Relaxed structures from a DFT study of these cases:
- a 2-atom Ni cluster on Mo(110)
- a single Ni adatom on Mo(110)
- a 3-atom Ni cluster on Mo(110)
- a 4-atom Ni cluster on Mo(110)
- a 5-atom Ni cluster on Mo(110)
- a 6-atom Ni cluster on Mo(110)

They can include metastable forms and reference structures, such as a clean host or a free molecule. Learned potentials proposed many of the starting structures, and made any amorphous part.

A slab (Mo96Ni4), relaxed in RPBE with the first 48 atoms held:
100
Lattice="10.9981 -7.7769 0 7.3321 10.3691 0 0 0 25.4533" pbc="T T F"
Mo 7.332 -5.185 2.02
Mo 10.081 -5.185 2.02
Mo 3.667 -2.592 2.02
Mo 6.416 -2.592 2.02
Mo 9.165 -2.592 2.02
Mo 11.915 -2.592 2.02
Mo 0 0 2.02
Mo 2.749 0 2.02
Mo 5.499 0 2.02
Mo 8.248 0 2.02
Mo 10.998 0 2.02
Mo 13.748 0 2.02
Mo 1.833 2.592 2.02
Mo 4.583 2.592 2.02
Mo 7.332 2.592 2.02
Mo 10.081 2.592 2.02
Mo 12.832 2.592 2.02
Mo 15.581 2.592 2.02
Mo 3.667 5.185 2.02
Mo 6.416 5.185 2.02
Mo 9.165 5.185 2.02
Mo 11.915 5.185 2.02
Mo 5.499 7.777 2.02
Mo 8.248 7.777 2.02
Mo 9.165 -6.481 4.265
Mo 5.499 -3.889 4.265
Mo 8.248 -3.889 4.265
Mo 10.998 -3.889 4.265
Mo 1.833 -1.296 4.265
Mo 4.583 -1.296 4.265
Mo 7.332 -1.296 4.265
Mo 10.081 -1.296 4.265
Mo 12.832 -1.296 4.265
Mo 0.916 1.296 4.265
Mo 3.667 1.296 4.265
Mo 6.416 1.296 4.265
Mo 9.165 1.296 4.265
Mo 11.915 1.296 4.265
Mo 14.664 1.296 4.265
Mo 2.749 3.889 4.265
Mo 5.499 3.889 4.265
Mo 8.248 3.889 4.265
Mo 10.998 3.889 4.265
Mo 13.748 3.889 4.265
Mo 4.583 6.48 4.265
Mo 7.332 6.48 4.265
Mo 10.081 6.48 4.265
Mo 6.416 9.073 4.265
Mo 7.322 -5.174 6.532
Mo 10.077 -5.21 6.502
Mo 3.663 -2.585 6.531
Mo 6.412 -2.58 6.532
Mo 9.168 -2.605 6.532
Mo 11.917 -2.6 6.531
Mo 14.67 -2.569 6.495
Mo 2.751 0.006 6.534
Mo 5.504 0.025 6.502
Mo 8.258 -0.011 6.532
Mo 11.002 -0.01 6.52
Mo 13.752 0.019 6.494
Mo 16.497 0.002 6.512
Mo 1.832 2.586 6.534
Mo 4.586 2.615 6.496
Mo 7.333 2.592 6.517
Mo 10.084 2.579 6.517
Mo 12.829 2.605 6.517
Mo 15.579 2.592 6.518
Mo 6.416 5.182 6.512
Mo 9.161 5.166 6.494
Mo 11.911 5.194 6.52
Mo 8.243 7.754 6.495
Mo 7.328 10.346 6.496
Mo 15.574 -1.275 8.649
Mo 7.339 6.46 8.649
Mo 10.964 -3.979 8.734
Mo 8.253 -3.894 8.671
Mo 5.44 -3.846 8.722
Mo 13.789 -3.802 8.72
Mo 7.327 -1.29 8.671
Mo 10.14 -1.338 8.722
Mo 4.617 -1.205 8.734
Mo 12.845 -1.225 8.697
Mo 0.884 1.195 8.732
Mo 6.405 1.316 8.657
Mo 9.177 1.273 8.663
Mo 11.923 1.299 8.671
Mo 14.656 1.31 8.656
Mo 3.699 1.397 8.731
Mo 5.495 3.904 8.653
Mo 8.257 3.874 8.655
Mo 10.99 3.885 8.67
Mo 13.736 3.912 8.663
Mo 16.507 3.868 8.657
Mo 10.068 6.409 8.697
Mo 9.124 8.986 8.72
Mo 6.419 9.058 8.653
Ni 12.109 -2.769 10.477
Ni 3.472 -2.416 10.476
Ni 2.694 0.052 10.5
Ni 1.891 2.539 10.5

A slab (Mo96Ni5), relaxed in r2SCAN+rVV10 with the first 48 atoms held:
101
Lattice="10.8887 -7.6995 0 7.2591 10.266 0 0 0 25.2" pbc="T T F"
Mo 7.259 -5.133 2
Mo 9.981 -5.133 2
Mo 3.63 -2.566 2
Mo 6.352 -2.566 2
Mo 9.074 -2.566 2
Mo 11.796 -2.566 2
Mo 0 0 2
Mo 2.722 0 2
Mo 5.444 0 2
Mo 8.166 0 2
Mo 10.889 0 2
Mo 13.611 0 2
Mo 1.815 2.566 2
Mo 4.537 2.566 2
Mo 7.259 2.566 2
Mo 9.981 2.566 2
Mo 12.704 2.566 2
Mo 15.426 2.566 2
Mo 3.63 5.133 2
Mo 6.352 5.133 2
Mo 9.074 5.133 2
Mo 11.796 5.133 2
Mo 5.444 7.7 2
Mo 8.166 7.7 2
Mo 9.074 -6.416 4.223
Mo 5.444 -3.85 4.223
Mo 8.166 -3.85 4.223
Mo 10.889 -3.85 4.223
Mo 1.815 -1.283 4.223
Mo 4.537 -1.283 4.223
Mo 7.259 -1.283 4.223
Mo 9.981 -1.283 4.223
Mo 12.704 -1.283 4.223
Mo 0.907 1.283 4.223
Mo 3.63 1.283 4.223
Mo 6.352 1.283 4.223
Mo 9.074 1.283 4.223
Mo 11.796 1.283 4.223
Mo 14.518 1.283 4.223
Mo 2.722 3.85 4.223
Mo 5.444 3.85 4.223
Mo 8.166 3.85 4.223
Mo 10.889 3.85 4.223
Mo 13.611 3.85 4.223
Mo 4.537 6.416 4.223
Mo 7.259 6.416 4.223
Mo 9.981 6.416 4.223
Mo 6.352 8.983 4.223
Mo 9.966 -5.151 6.425
Mo 14.526 -2.551 6.446
Mo 11.809 -2.549 6.439
Mo 13.614 0.012 6.441
Mo 16.323 -0.008 6.44
Mo 18.131 2.547 6.444
Mo 1.834 2.585 6.431
Mo 4.544 2.581 6.433
Mo 9.983 2.562 6.449
Mo 15.418 2.555 6.443
Mo 9.076 5.131 6.448
Mo 8.159 7.687 6.439
Mo 3.621 -2.557 6.458
Mo 6.352 -2.565 6.475
Mo 9.069 -2.568 6.451
Mo 2.725 0.002 6.456
Mo 5.436 0.006 6.465
Mo 8.166 -0.012 6.462
Mo 10.889 0 6.457
Mo 7.261 2.565 6.454
Mo 12.705 2.57 6.451
Mo 6.352 5.131 6.452
Mo 11.799 5.142 6.46
Mo 14.524 5.126 6.465
Mo 8.213 -3.902 8.647
Mo 5.438 -3.828 8.583
Mo 10.861 -3.831 8.57
Mo 7.267 -1.301 8.582
Mo 10.006 -1.284 8.635
Mo 15.414 -1.277 8.577
Mo 12.712 -1.24 8.63
Mo 17.198 1.236 8.625
Mo 0.921 1.292 8.574
Mo 6.355 1.29 8.59
Mo 9.074 1.265 8.582
Mo 11.791 1.29 8.59
Mo 14.511 1.28 8.58
Mo 8.184 3.842 8.589
Mo 13.616 3.845 8.594
Mo 5.45 3.859 8.583
Mo 10.88 3.858 8.582
Mo 7.262 6.397 8.577
Mo 9.984 6.413 8.596
Mo 9.017 8.906 8.639
Mo 4.463 -1.24 8.653
Mo 3.672 1.377 8.651
Mo 16.308 3.792 8.666
Mo 2.769 3.906 8.655
Ni 2.615 0.078 10.34
Ni 10.236 -5.187 10.386
Ni 11.967 -2.882 10.378
Ni 0.075 0.083 10.386
Ni 1.833 2.432 10.458

A slab (Mo96Ni5), relaxed in r2SCAN+rVV10 with the first 48 atoms held:
101
Lattice="10.8887 -7.6995 0 7.2591 10.266 0 0 0 25.2" pbc="T T F"
Mo 7.259 -5.133 2
Mo 9.981 -5.133 2
Mo 3.63 -2.566 2
Mo 6.352 -2.566 2
Mo 9.074 -2.566 2
Mo 11.796 -2.566 2
Mo 0 0 2
Mo 2.722 0 2
Mo 5.444 0 2
Mo 8.166 0 2
Mo 10.889 0 2
Mo 13.611 0 2
Mo 1.815 2.566 2
Mo 4.537 2.566 2
Mo 7.259 2.566 2
Mo 9.981 2.566 2
Mo 12.704 2.566 2
Mo 15.426 2.566 2
Mo 3.63 5.133 2
Mo 6.352 5.133 2
Mo 9.074 5.133 2
Mo 11.796 5.133 2
Mo 5.444 7.7 2
Mo 8.166 7.7 2
Mo 9.074 -6.416 4.223
Mo 5.444 -3.85 4.223
Mo 8.166 -3.85 4.223
Mo 10.889 -3.85 4.223
Mo 1.815 -1.283 4.223
Mo 4.537 -1.283 4.223
Mo 7.259 -1.283 4.223
Mo 9.981 -1.283 4.223
Mo 12.704 -1.283 4.223
Mo 0.907 1.283 4.223
Mo 3.63 1.283 4.223
Mo 6.352 1.283 4.223
Mo 9.074 1.283 4.223
Mo 11.796 1.283 4.223
Mo 14.518 1.283 4.223
Mo 2.722 3.85 4.223
Mo 5.444 3.85 4.223
Mo 8.166 3.85 4.223
Mo 10.889 3.85 4.223
Mo 13.611 3.85 4.223
Mo 4.537 6.416 4.223
Mo 7.259 6.416 4.223
Mo 9.981 6.416 4.223
Mo 6.352 8.983 4.223
Mo 7.265 -5.119 6.442
Mo 9.982 -5.138 6.448
Mo 3.629 -2.566 6.45
Mo 6.35 -2.564 6.445
Mo 9.064 -2.578 6.44
Mo 11.784 -2.584 6.436
Mo 0.003 0 6.447
Mo 2.722 -0.005 6.445
Mo 8.157 -0.012 6.443
Mo 10.871 -0.026 6.433
Mo 16.336 0.017 6.436
Mo 1.814 2.554 6.432
Mo 12.719 2.587 6.436
Mo 15.432 2.581 6.441
Mo 11.805 5.143 6.436
Mo 14.513 -2.561 6.469
Mo 5.441 0.008 6.453
Mo 13.618 0 6.462
Mo 4.539 2.576 6.461
Mo 7.262 2.57 6.472
Mo 9.977 2.566 6.462
Mo 6.353 5.135 6.476
Mo 9.077 5.124 6.465
Mo 8.167 7.693 6.455
Mo 9.079 -6.412 8.58
Mo 10.886 -3.866 8.574
Mo 5.446 -3.841 8.578
Mo 8.162 -3.843 8.578
Mo 4.536 -1.274 8.582
Mo 7.249 -1.29 8.582
Mo 9.955 -1.33 8.634
Mo 9.026 1.197 8.65
Mo 0.924 1.27 8.575
Mo 3.627 1.284 8.595
Mo 6.342 1.298 8.591
Mo 11.785 1.27 8.565
Mo 14.558 1.366 8.646
Mo 2.705 3.787 8.615
Mo 5.415 3.883 8.643
Mo 10.954 3.921 8.644
Mo 13.637 3.902 8.63
Mo 7.253 6.408 8.591
Mo 9.989 6.414 8.591
Mo 6.364 8.991 8.578
Mo 9.068 8.977 8.588
Mo 12.626 -1.361 8.656
Mo 15.448 -1.182 8.653
Mo 8.217 3.804 8.652
Ni 14.329 -2.391 10.344
Ni 10.182 2.429 10.329
Ni 13.574 -0.01 10.39
Ni 11.046 0.061 10.417
Ni 12.723 2.371 10.394

A slab (Mo96Ni5, net moment 1 μB), relaxed in r2SCAN+rVV10 with the first 48 atoms held:
101
Lattice="10.8887 -7.6995 0 7.2591 10.266 0 0 0 25.2" pbc="T T F"
Mo 7.259 -5.133 2
Mo 9.981 -5.133 2
Mo 3.63 -2.566 2
Mo 6.352 -2.566 2
Mo 9.074 -2.566 2
Mo 11.796 -2.566 2
Mo 0 0 2
Mo 2.722 0 2
Mo 5.444 0 2
Mo 8.166 0 2
Mo 10.889 0 2
Mo 13.611 0 2
Mo 1.815 2.566 2
Mo 4.537 2.566 2
Mo 7.259 2.566 2
Mo 9.981 2.566 2
Mo 12.704 2.566 2
Mo 15.426 2.566 2
Mo 3.63 5.133 2
Mo 6.352 5.133 2
Mo 9.074 5.133 2
Mo 11.796 5.133 2
Mo 5.444 7.7 2
Mo 8.166 7.7 2
Mo 9.074 -6.416 4.223
Mo 5.444 -3.85 4.223
Mo 8.166 -3.85 4.223
Mo 10.889 -3.85 4.223
Mo 1.815 -1.283 4.223
Mo 4.537 -1.283 4.223
Mo 7.259 -1.283 4.223
Mo 9.981 -1.283 4.223
Mo 12.704 -1.283 4.223
Mo 0.907 1.283 4.223
Mo 3.63 1.283 4.223
Mo 6.352 1.283 4.223
Mo 9.074 1.283 4.223
Mo 11.796 1.283 4.223
Mo 14.518 1.283 4.223
Mo 2.722 3.85 4.223
Mo 5.444 3.85 4.223
Mo 8.166 3.85 4.223
Mo 10.889 3.85 4.223
Mo 13.611 3.85 4.223
Mo 4.537 6.416 4.223
Mo 7.259 6.416 4.223
Mo 9.981 6.416 4.223
Mo 6.352 8.983 4.223
Mo 11.803 -2.553 6.436
Mo 10.882 0 6.45
Mo 13.602 0.006 6.445
Mo 1.827 2.583 6.447
Mo 4.548 2.578 6.436
Mo 7.261 2.561 6.45
Mo 9.981 2.567 6.445
Mo 12.701 2.572 6.45
Mo 15.415 2.555 6.436
Mo 3.639 5.147 6.426
Mo 6.36 5.127 6.445
Mo 9.08 5.133 6.45
Mo 5.434 7.686 6.426
Mo 8.159 7.686 6.436
Mo 7.247 10.249 6.447
Mo 7.273 -5.136 6.466
Mo 9.982 -5.134 6.467
Mo 3.622 -2.555 6.466
Mo 6.352 -2.567 6.484
Mo 9.081 -2.578 6.466
Mo 2.721 0.001 6.467
Mo 5.431 0.003 6.466
Mo 8.158 -0.012 6.459
Mo 11.805 5.145 6.459
Mo 5.454 -3.837 8.584
Mo 7.25 -1.296 8.584
Mo 9.98 -1.282 8.593
Mo 12.699 -1.261 8.582
Mo 0.907 1.283 8.644
Mo 6.353 1.283 8.593
Mo 9.072 1.28 8.579
Mo 11.777 1.296 8.587
Mo 14.496 1.281 8.582
Mo 8.185 3.837 8.587
Mo 13.609 3.85 8.593
Mo 2.786 3.941 8.579
Mo 5.466 3.853 8.582
Mo 10.891 3.853 8.58
Mo 4.537 6.416 8.554
Mo 7.264 6.394 8.582
Mo 9.982 6.414 8.593
Mo 6.287 8.892 8.579
Mo 8.263 -3.918 8.666
Mo 10.943 -3.78 8.655
Mo 4.44 -1.215 8.666
Mo 3.677 1.358 8.655
Mo 16.285 3.776 8.655
Mo 9.02 8.913 8.655
Ni 1.877 2.654 10.345
Ni 7.197 10.178 10.345
Ni 10.247 -5.321 10.406
Ni 2.456 0.188 10.406
Ni 0.907 1.283 11.887

A slab (Mo96Ni5), relaxed in RPBE with the first 48 atoms held:
101
Lattice="10.9981 -7.7769 0 7.3321 10.3691 0 0 0 25.4533" pbc="T T F"
Mo 7.332 -5.185 2.02
Mo 10.081 -5.185 2.02
Mo 3.667 -2.592 2.02
Mo 6.416 -2.592 2.02
Mo 9.165 -2.592 2.02
Mo 11.915 -2.592 2.02
Mo 0 0 2.02
Mo 2.749 0 2.02
Mo 5.499 0 2.02
Mo 8.248 0 2.02
Mo 10.998 0 2.02
Mo 13.748 0 2.02
Mo 1.833 2.592 2.02
Mo 4.583 2.592 2.02
Mo 7.332 2.592 2.02
Mo 10.081 2.592 2.02
Mo 12.832 2.592 2.02
Mo 15.581 2.592 2.02
Mo 3.667 5.185 2.02
Mo 6.416 5.185 2.02
Mo 9.165 5.185 2.02
Mo 11.915 5.185 2.02
Mo 5.499 7.777 2.02
Mo 8.248 7.777 2.02
Mo 9.165 -6.481 4.265
Mo 5.499 -3.889 4.265
Mo 8.248 -3.889 4.265
Mo 10.998 -3.889 4.265
Mo 1.833 -1.296 4.265
Mo 4.583 -1.296 4.265
Mo 7.332 -1.296 4.265
Mo 10.081 -1.296 4.265
Mo 12.832 -1.296 4.265
Mo 0.916 1.296 4.265
Mo 3.667 1.296 4.265
Mo 6.416 1.296 4.265
Mo 9.165 1.296 4.265
Mo 11.915 1.296 4.265
Mo 14.664 1.296 4.265
Mo 2.749 3.889 4.265
Mo 5.499 3.889 4.265
Mo 8.248 3.889 4.265
Mo 10.998 3.889 4.265
Mo 13.748 3.889 4.265
Mo 4.583 6.48 4.265
Mo 7.332 6.48 4.265
Mo 10.081 6.48 4.265
Mo 6.416 9.073 4.265
Mo 7.341 -5.191 6.533
Mo 10.068 -5.207 6.495
Mo 3.657 -2.581 6.527
Mo 6.417 -2.591 6.542
Mo 9.163 -2.597 6.519
Mo 11.929 -2.574 6.506
Mo 14.671 -2.575 6.506
Mo 2.75 0.003 6.529
Mo 5.487 0.006 6.533
Mo 8.248 -0.013 6.527
Mo 10.997 -0.001 6.524
Mo 13.749 0.015 6.499
Mo 16.486 -0.009 6.499
Mo 1.852 2.61 6.504
Mo 4.588 2.61 6.499
Mo 7.334 2.589 6.52
Mo 10.083 2.588 6.514
Mo 12.832 2.598 6.516
Mo 15.573 2.579 6.506
Mo 6.416 5.181 6.514
Mo 9.166 5.182 6.514
Mo 11.918 5.194 6.525
Mo 8.238 7.761 6.502
Mo 7.318 10.349 6.514
Mo 15.569 -1.288 8.65
Mo 5.495 -3.868 8.662
Mo 8.297 -3.94 8.729
Mo 10.98 -3.87 8.664
Mo 13.79 -3.826 8.737
Mo 4.513 -1.254 8.734
Mo 7.342 -1.312 8.661
Mo 10.106 -1.297 8.715
Mo 12.844 -1.247 8.702
Mo 17.369 1.244 8.7
Mo 0.926 1.304 8.689
Mo 6.415 1.299 8.669
Mo 9.168 1.282 8.662
Mo 11.91 1.303 8.668
Mo 14.659 1.294 8.654
Mo 3.704 1.394 8.739
Mo 16.475 3.825 8.748
Mo 5.497 3.896 8.656
Mo 8.265 3.88 8.666
Mo 10.989 3.896 8.66
Mo 13.756 3.887 8.671
Mo 7.334 6.465 8.651
Mo 10.086 6.481 8.675
Mo 9.103 8.996 8.724
Ni 10.31 -5.23 10.525
Ni 12.083 -2.86 10.51
Ni 0.059 0.04 10.525
Ni 2.684 0.044 10.478
Ni 1.887 2.47 10.597

A slab (Mo96Ni5), relaxed in RPBE with the first 48 atoms held:
101
Lattice="10.9981 -7.7769 0 7.3321 10.3691 0 0 0 25.4533" pbc="T T F"
Mo 7.332 -5.185 2.02
Mo 10.081 -5.185 2.02
Mo 3.667 -2.592 2.02
Mo 6.416 -2.592 2.02
Mo 9.165 -2.592 2.02
Mo 11.915 -2.592 2.02
Mo 0 0 2.02
Mo 2.749 0 2.02
Mo 5.499 0 2.02
Mo 8.248 0 2.02
Mo 10.998 0 2.02
Mo 13.748 0 2.02
Mo 1.833 2.592 2.02
Mo 4.583 2.592 2.02
Mo 7.332 2.592 2.02
Mo 10.081 2.592 2.02
Mo 12.832 2.592 2.02
Mo 15.581 2.592 2.02
Mo 3.667 5.185 2.02
Mo 6.416 5.185 2.02
Mo 9.165 5.185 2.02
Mo 11.915 5.185 2.02
Mo 5.499 7.777 2.02
Mo 8.248 7.777 2.02
Mo 9.165 -6.481 4.265
Mo 5.499 -3.889 4.265
Mo 8.248 -3.889 4.265
Mo 10.998 -3.889 4.265
Mo 1.833 -1.296 4.265
Mo 4.583 -1.296 4.265
Mo 7.332 -1.296 4.265
Mo 10.081 -1.296 4.265
Mo 12.832 -1.296 4.265
Mo 0.916 1.296 4.265
Mo 3.667 1.296 4.265
Mo 6.416 1.296 4.265
Mo 9.165 1.296 4.265
Mo 11.915 1.296 4.265
Mo 14.664 1.296 4.265
Mo 2.749 3.889 4.265
Mo 5.499 3.889 4.265
Mo 8.248 3.889 4.265
Mo 10.998 3.889 4.265
Mo 13.748 3.889 4.265
Mo 4.583 6.48 4.265
Mo 7.332 6.48 4.265
Mo 10.081 6.48 4.265
Mo 6.416 9.073 4.265
Mo 7.348 -5.188 6.533
Mo 10.085 -5.187 6.536
Mo 3.657 -2.579 6.533
Mo 9.174 -2.606 6.533
Mo 11.923 -2.579 6.499
Mo 2.746 0.002 6.536
Mo 5.483 0.004 6.533
Mo 8.239 -0.013 6.524
Mo 10.991 0 6.514
Mo 13.738 0.007 6.509
Mo 1.844 2.608 6.515
Mo 4.593 2.605 6.499
Mo 7.334 2.586 6.514
Mo 10.082 2.592 6.51
Mo 12.829 2.599 6.514
Mo 15.571 2.58 6.499
Mo 3.676 5.199 6.487
Mo 6.425 5.178 6.509
Mo 9.172 5.185 6.514
Mo 11.924 5.198 6.524
Mo 5.489 7.762 6.487
Mo 8.24 7.763 6.499
Mo 7.321 10.353 6.515
Mo 6.415 -2.592 6.55
Mo 4.582 6.481 8.627
Mo 8.348 -3.959 8.747
Mo 5.508 -3.876 8.661
Mo 11.055 -3.819 8.738
Mo 7.323 -1.308 8.661
Mo 10.082 -1.294 8.67
Mo 12.827 -1.275 8.657
Mo 4.483 -1.226 8.747
Mo 0.916 1.296 8.745
Mo 6.417 1.297 8.67
Mo 9.163 1.293 8.658
Mo 11.896 1.309 8.663
Mo 14.643 1.293 8.657
Mo 3.713 1.373 8.739
Mo 16.45 3.811 8.739
Mo 5.521 3.892 8.657
Mo 8.267 3.875 8.663
Mo 11 3.891 8.658
Mo 13.746 3.887 8.67
Mo 2.815 3.982 8.656
Mo 7.336 6.459 8.657
Mo 10.081 6.479 8.67
Mo 6.35 8.98 8.656
Mo 9.108 9.003 8.739
Ni 10.336 -5.365 10.541
Ni 2.494 0.181 10.541
Ni 1.905 2.694 10.481
Ni 7.26 10.268 10.481
Ni 0.916 1.296 12.085

A slab (Mo96Ni6), relaxed in r2SCAN+rVV10 with the first 48 atoms held:
102
Lattice="10.8887 -7.6995 0 7.2591 10.266 0 0 0 25.2" pbc="T T F"
Mo 7.259 -5.133 2
Mo 9.981 -5.133 2
Mo 3.63 -2.566 2
Mo 6.352 -2.566 2
Mo 9.074 -2.566 2
Mo 11.796 -2.566 2
Mo 0 0 2
Mo 2.722 0 2
Mo 5.444 0 2
Mo 8.166 0 2
Mo 10.889 0 2
Mo 13.611 0 2
Mo 1.815 2.566 2
Mo 4.537 2.566 2
Mo 7.259 2.566 2
Mo 9.981 2.566 2
Mo 12.704 2.566 2
Mo 15.426 2.566 2
Mo 3.63 5.133 2
Mo 6.352 5.133 2
Mo 9.074 5.133 2
Mo 11.796 5.133 2
Mo 5.444 7.7 2
Mo 8.166 7.7 2
Mo 9.074 -6.416 4.223
Mo 5.444 -3.85 4.223
Mo 8.166 -3.85 4.223
Mo 10.889 -3.85 4.223
Mo 1.815 -1.283 4.223
Mo 4.537 -1.283 4.223
Mo 7.259 -1.283 4.223
Mo 9.981 -1.283 4.223
Mo 12.704 -1.283 4.223
Mo 0.907 1.283 4.223
Mo 3.63 1.283 4.223
Mo 6.352 1.283 4.223
Mo 9.074 1.283 4.223
Mo 11.796 1.283 4.223
Mo 14.518 1.283 4.223
Mo 2.722 3.85 4.223
Mo 5.444 3.85 4.223
Mo 8.166 3.85 4.223
Mo 10.889 3.85 4.223
Mo 13.611 3.85 4.223
Mo 4.537 6.416 4.223
Mo 7.259 6.416 4.223
Mo 9.981 6.416 4.223
Mo 6.352 8.983 4.223
Mo 9.974 -5.143 6.439
Mo 3.631 -2.564 6.447
Mo 14.53 -2.539 6.425
Mo 2.71 -0.012 6.446
Mo 5.431 -0.01 6.444
Mo 13.624 0.011 6.444
Mo 1.801 2.547 6.442
Mo 4.525 2.539 6.424
Mo 15.424 2.564 6.447
Mo 18.139 2.559 6.442
Mo 9.082 5.143 6.439
Mo 11.797 5.133 6.448
Mo 14.517 5.132 6.448
Mo 6.366 5.153 6.441
Mo 5.456 7.711 6.446
Mo 8.175 7.707 6.442
Mo 6.359 -2.567 6.457
Mo 9.086 -2.567 6.463
Mo 11.799 -2.561 6.461
Mo 8.165 0.002 6.478
Mo 10.889 -0.001 6.477
Mo 7.258 2.56 6.46
Mo 9.969 2.567 6.464
Mo 12.696 2.567 6.457
Mo 11.763 -6.459 8.634
Mo 5.451 -3.854 8.587
Mo 8.175 -3.851 8.595
Mo 10.834 -3.928 8.644
Mo 13.621 -3.832 8.569
Mo 1.811 -1.282 8.579
Mo 4.528 -1.295 8.583
Mo 7.273 -1.287 8.59
Mo 10.045 -1.319 8.648
Mo 9.008 1.321 8.65
Mo 11.78 1.286 8.59
Mo 14.527 1.295 8.583
Mo 5.44 3.831 8.561
Mo 8.222 3.928 8.646
Mo 10.881 3.852 8.594
Mo 13.605 3.85 8.586
Mo 16.32 3.852 8.578
Mo 9.996 6.414 8.576
Mo 7.291 6.456 8.635
Mo 6.353 8.982 8.58
Mo 12.792 -1.211 8.66
Mo 3.576 1.238 8.664
Mo 6.261 1.21 8.66
Mo 4.591 6.463 8.661
Ni 11.995 -2.701 10.329
Ni 7.043 2.708 10.327
Ni 2.004 2.62 10.396
Ni 4.543 2.708 10.445
Ni 6.134 5.083 10.396
Ni 3.597 5.026 10.451

A slab (Mo96Ni6, net moment 1.1 μB), relaxed in r2SCAN+rVV10 with the first 48 atoms held:
102
Lattice="10.8887 -7.6995 0 7.2591 10.266 0 0 0 25.2" pbc="T T F"
Mo 7.259 -5.133 2
Mo 9.981 -5.133 2
Mo 3.63 -2.566 2
Mo 6.352 -2.566 2
Mo 9.074 -2.566 2
Mo 11.796 -2.566 2
Mo 0 0 2
Mo 2.722 0 2
Mo 5.444 0 2
Mo 8.166 0 2
Mo 10.889 0 2
Mo 13.611 0 2
Mo 1.815 2.566 2
Mo 4.537 2.566 2
Mo 7.259 2.566 2
Mo 9.981 2.566 2
Mo 12.704 2.566 2
Mo 15.426 2.566 2
Mo 3.63 5.133 2
Mo 6.352 5.133 2
Mo 9.074 5.133 2
Mo 11.796 5.133 2
Mo 5.444 7.7 2
Mo 8.166 7.7 2
Mo 9.074 -6.416 4.223
Mo 5.444 -3.85 4.223
Mo 8.166 -3.85 4.223
Mo 10.889 -3.85 4.223
Mo 1.815 -1.283 4.223
Mo 4.537 -1.283 4.223
Mo 7.259 -1.283 4.223
Mo 9.981 -1.283 4.223
Mo 12.704 -1.283 4.223
Mo 0.907 1.283 4.223
Mo 3.63 1.283 4.223
Mo 6.352 1.283 4.223
Mo 9.074 1.283 4.223
Mo 11.796 1.283 4.223
Mo 14.518 1.283 4.223
Mo 2.722 3.85 4.223
Mo 5.444 3.85 4.223
Mo 8.166 3.85 4.223
Mo 10.889 3.85 4.223
Mo 13.611 3.85 4.223
Mo 4.537 6.416 4.223
Mo 7.259 6.416 4.223
Mo 9.981 6.416 4.223
Mo 6.352 8.983 4.223
Mo 7.273 -5.12 6.447
Mo 9.989 -5.12 6.435
Mo 6.361 -2.55 6.443
Mo 11.802 -2.574 6.447
Mo 9.081 -2.549 6.431
Mo 8.164 0.017 6.432
Mo 10.878 -0.01 6.426
Mo 13.605 -0.015 6.438
Mo 4.538 2.562 6.448
Mo 7.259 2.575 6.449
Mo 9.972 2.556 6.44
Mo 3.633 5.132 6.448
Mo 11.785 5.115 6.438
Mo 2.72 -0.014 6.463
Mo 5.442 -0.001 6.457
Mo 16.325 0.013 6.464
Mo 12.693 2.55 6.451
Mo 1.817 2.56 6.453
Mo 15.426 2.569 6.465
Mo 18.136 2.571 6.469
Mo 6.357 5.145 6.46
Mo 9.082 5.129 6.467
Mo 8.168 7.702 6.483
Mo 10.888 7.692 6.459
Mo 11.795 -6.414 8.594
Mo 10.906 -3.846 8.582
Mo 8.24 -3.749 8.608
Mo 4.564 -1.288 8.639
Mo 9.971 -1.271 8.556
Mo 12.714 -1.31 8.58
Mo 7.266 -1.22 8.628
Mo 11.733 1.199 8.584
Mo 3.632 1.272 8.58
Mo 6.341 1.295 8.592
Mo 9.054 1.285 8.577
Mo 2.743 3.838 8.591
Mo 8.173 3.849 8.595
Mo 13.615 3.844 8.641
Mo 5.435 3.857 8.578
Mo 4.54 6.416 8.597
Mo 7.257 6.437 8.584
Mo 12.683 6.426 8.605
Mo 9.083 8.968 8.583
Mo 9.121 -6.331 8.662
Mo 14.468 1.207 8.654
Mo 17.145 1.345 8.665
Mo 10.856 3.791 8.663
Mo 10.052 6.352 8.66
Ni 7.398 -5.099 10.395
Ni 6.53 -2.782 10.363
Ni 12.647 2.491 10.353
Ni 15.179 2.735 10.405
Ni 12.129 4.97 10.446
Ni 13.649 3.827 11.919
